Computed properties of Pt8Ag3PdGe4 (Cm)

This crystal was derived from Pt2PdGe (C2/m; itself a constructed crystal) by replacing 75% of the Pd by Ag in an ordered pattern.

The geometry is from r2SCAN (500 eV cutoff) under symmetry constraints. Single-point runs followed with the hybrid HISS+SOC. Values from the hybrid HSE06 and PBEsol follow a separate relaxation.

Computing times, on virtual CPUs of a shared AMD EPYC server
Method | k-points | One run
r2SCAN | 6×6×4 | 2.8 min on 2 CPUs
PBEsol | 6×6×4 | 2.5 min on 1 CPU
r2SCAN+D3(BJ) | 6×6×4 | 70 s on 2 CPUs
HISS+SOC | 6×6×4 | 15 min on 16 CPUs
HSE06 | 6×6×4 | 1.8 min on 12 CPUs
One run is the wall time to compute the 16-atom cell from scratch, at fixed geometry with those k-points, plus any analysis of its bands, orbitals and charges, which differs between methods.

HSE06 tends to make a metal's bands too wide and its moments too large, so a GGA is often nearer to measurement. HISS+SOC tends to make a metal's bands too wide and its moments too large, so a GGA is often nearer to measurement. HISS is a doubly range-separated hybrid on PBE, with exact exchange only at middle range. The density of states is a broadened average over interpolated bands, and can be 20% or more from the value at the Fermi level itself.

Monoclinic, Cm (No. 8), with a = 8.113 Å, b = 8.024 Å, c = 7.808 Å, β = 91.1°
Ge 2a (0.766, 0, 0.042), 2a (0.278, 0, 0.519), 2a (0.720, 0, 0.460), 2a (0.235, 0, 0.986)
Ag 2a (0.546, 0, 0.803), 2a (0.030, 0, 0.309), 2a (0.950, 0, 0.695)
Pd 2a (0.475, 0, 0.179)
Pt 4b (0.001, 0.293, 0.501), 4b (0.498, 0.301, 0.999), 4b (0.252, 0.264, 0.252), 4b (0.249, 0.213, 0.752)

At 0 K, the machine-learned potential PET-OMAD-S finds no imaginary vibration in a supercell of 64 atoms.

Method | Formation energy (eV/atom) | Volume per atom (Å³) | Density of states within 0.4 eV of E_F (states/eV per atom)
r2SCAN | −0.210 | 15.88 | 0.35
HSE06 | −0.320 | 15.72 | 0.27
PBEsol | −0.236 | 15.39 | 0.37
HISS+SOC | n/a | n/a | 0.27

It has no band gap in r2SCAN, and the states at the Fermi level are mainly Pt d and Ge p. It has none in HISS+SOC or HSE06 either.